Relaxed surfaces of Ba2YSbO6 (Fm-3m)

Miller indices refer to the conventional cell with roughly a = 8.4 Å. A slab's termination, or an adsorbate's site, needn't be the most stable one. Unless it was free, the lattice is the bulk crystal's, which may come from another functional.

A (100) slab (6 Ba, 18 O, 3 Sb and 3 Y atoms), relaxed in r2SCAN with the first 10 atoms held:
30
Lattice="5.9638 0 0 0 5.9638 0 0 0 26.4599" pbc="T T F"
Sb 0 0 12.117
O 1.408 1.408 12.117
O 4.556 1.408 12.117
Y 2.982 2.982 12.117
O 1.408 4.556 12.117
O 4.556 4.556 12.117
O 0 0 14.108
Ba 2.982 0 14.226
Ba 0 2.982 14.226
O 2.982 2.982 14.343
Y 0 0 7.887
O 1.591 1.591 7.937
O 4.373 1.591 7.937
O 1.591 4.373 7.937
O 4.373 4.373 7.937
Sb 2.982 2.982 8.038
Ba 2.982 0 9.953
Ba 0 2.982 9.953
O 2.982 2.982 9.958
O 0 0 10.064
O 1.574 1.574 16.339
O 4.39 1.574 16.339
O 1.574 4.39 16.339
O 4.39 4.39 16.339
Y 0 0 16.384
Sb 2.982 2.982 16.354
Ba 2.982 0 18.298
Ba 0 2.982 18.298
O 2.982 2.982 18.341
O 0 0 18.547

A (210) slab (12 Ba, 36 O, 6 Sb and 6 Y atoms), relaxed in r2SCAN:
60
Lattice="8.4341 0 0 -4.217 9.4296 0 0 0 27.1155" pbc="T T F"
Ba 2.198 8.8 8.127
O 4.129 3.882 8.179
O 2.162 5.874 8.545
O -0.359 1.166 8.859
O -2.241 5.595 8.909
O 4.429 0.798 8.983
Sb 4.161 5.605 8.966
Y -0.034 5.769 9.01
Ba 2.262 2.515 9.448
O 4.15 7.491 9.451
Ba 6.23 2.787 9.755
O 0.047 7.551 10.018
O 0.129 4.466 10.638
Y 0.064 0.037 10.654
Sb 4.237 0.004 10.756
O 2.26 0.077 10.759
O 4.051 5.007 10.795
O 2.023 9.295 10.87
O 4.266 1.848 11.539
Ba -2.137 6.661 11.72
Ba 2.127 6.661 11.769
O -0.013 1.911 11.871
O 6.445 3.853 12.462
Sb 0.002 3.759 12.565
Y 4.203 3.761 12.623
O -0.076 8.639 12.576
O 1.981 3.746 12.69
O 4.327 8.27 12.673
O -0.007 5.632 13.274
Ba 6.357 0.932 13.558
Ba 2.077 0.954 13.558
O 4.224 5.684 13.841
O -0.11 3.046 14.442
O 2.236 7.569 14.425
O 4.293 2.677 14.539
Y 0.014 7.555 14.492
Sb 4.215 7.557 14.55
O -2.228 7.462 14.653
O -4.204 9.405 15.245
Ba 2.09 4.654 15.346
Ba -2.08 4.655 15.395
O 4.168 0.038 15.576
O 2.194 2.021 16.245
O 0.166 6.308 16.321
O 6.174 1.808 16.357
Sb 4.197 1.882 16.36
Y -0.064 1.849 16.461
O 4.088 6.85 16.477
O 4.17 3.764 17.098
Ba -2.013 8.529 17.36
O 0.067 3.824 17.664
Ba 1.955 8.801 17.667
O 4.005 1.088 18.132
Y 4.251 5.547 18.105
Sb 0.056 5.711 18.149
O -1.976 5.721 18.206
O 0.359 0.72 18.256
O 2.055 5.441 18.571
O 0.088 7.433 18.937
Ba 2.019 2.516 18.989

A (311) slab (10 Ba, 30 O, 5 Sb and 5 Y atoms), relaxed in r2SCAN with the first 16 atoms held:
50
Lattice="5.9638 0 0 -2.9819 9.8898 0 0 0 28.5149" pbc="T T F"
Sb 2.982 8.092 12.386
Ba 2.982 4.495 13.021
O -1.574 9.365 12.986
O 1.574 9.365 12.986
O 0 4.445 13.127
Y 2.982 0.899 13.657
O 2.982 7.243 14.187
O 1.408 2.323 14.328
O 4.556 2.323 14.328
Ba 0 7.193 14.293
Sb 0 3.596 14.929
O -1.408 4.87 15.529
O 1.408 4.87 15.529
Ba 0 0 15.564
O 0 9.84 15.67
Y 2.982 6.294 16.2
O 2.973 8.226 7.63
Ba -0.011 3.812 8.119
O 3.003 3.747 8.173
Y -0.003 0.061 8.611
Ba 2.983 6.289 9.034
O -0.014 6.074 9.067
O 1.564 1.417 9.234
O 4.382 1.394 9.245
Sb 2.981 2.701 9.808
Ba 0 9.005 10.521
O 1.547 3.874 10.589
O 4.425 3.859 10.598
O 2.986 8.962 10.581
Y -0.001 5.418 11.077
O 2.973 1.744 11.638
Ba 0.002 1.833 11.675
O -1.557 6.843 11.846
O 1.552 6.849 11.843
Ba 2.982 2.606 16.672
O 0 2.768 16.788
O -1.438 7.728 16.89
O 1.438 7.726 16.892
Sb 0 9.003 17.542
Ba -0.001 5.549 18.012
O 1.517 0.39 18.104
O 4.451 0.386 18.104
O 2.982 5.443 18.273
Y 0 1.846 18.684
O -0.004 7.971 19.196
Ba 2.986 8.037 19.328
O 1.466 3.349 19.507
O 4.49 3.342 19.502
Sb 2.981 4.394 19.882
O 2.985 5.775 21.098

A (111) slab (12 Ba, 36 O, 6 Sb and 6 Y atoms), relaxed in r2SCAN:
60
Lattice="5.9638 0 0 0 10.3296 0 0 0 30.4083" pbc="T T F"
Y 0 0.009 8.123
O 1.562 0.88 9.036
O 4.401 0.88 9.036
O 0 8.562 9.084
Ba 0 3.761 9.211
O 2.982 3.342 9.258
O 1.427 6.093 9.297
O 4.536 6.093 9.297
Ba 2.982 8.203 9.281
Sb 2.982 1.719 10.262
Sb 0 6.888 10.332
O 2.982 0.044 11.331
Ba 2.982 5.08 11.329
O 1.536 2.443 11.473
O 4.428 2.443 11.473
O 0 5.267 11.542
O 1.383 7.786 11.47
O 4.581 7.786 11.47
Ba 0 0.02 11.652
Y 0 3.436 12.784
Y 2.982 8.612 12.782
Ba 2.982 1.757 13.977
Ba 0 6.849 13.974
O 1.411 9.561 14.026
O 4.553 9.561 14.026
O 0 1.645 14.102
O 1.57 4.333 14.073
O 4.394 4.333 14.073
O 2.982 6.808 14.058
Sb 0 0 15.204
Sb 2.982 5.165 15.204
O 1.57 5.996 16.335
O 4.394 5.996 16.335
O 0 8.684 16.306
O 1.411 0.768 16.382
O 4.553 0.768 16.382
Ba 0 3.481 16.434
O 2.982 3.522 16.351
Ba 2.982 8.573 16.431
Y 2.982 1.717 17.627
Y 0 6.894 17.624
Ba 0 10.31 18.756
O 1.383 2.544 18.939
O 4.581 2.544 18.939
O 0 5.063 18.867
O 1.536 7.886 18.935
O 4.428 7.886 18.935
Ba 2.982 5.249 19.08
O 2.982 10.285 19.077
Sb 0 3.441 20.077
Sb 2.982 8.61 20.146
Ba 2.982 2.127 21.127
O 1.427 4.236 21.111
O 4.536 4.236 21.111
Ba 0 6.568 21.198
O 2.982 6.988 21.15
O 0 1.768 21.324
O 1.562 9.449 21.372
O 4.401 9.449 21.372
Y 0 10.321 22.285
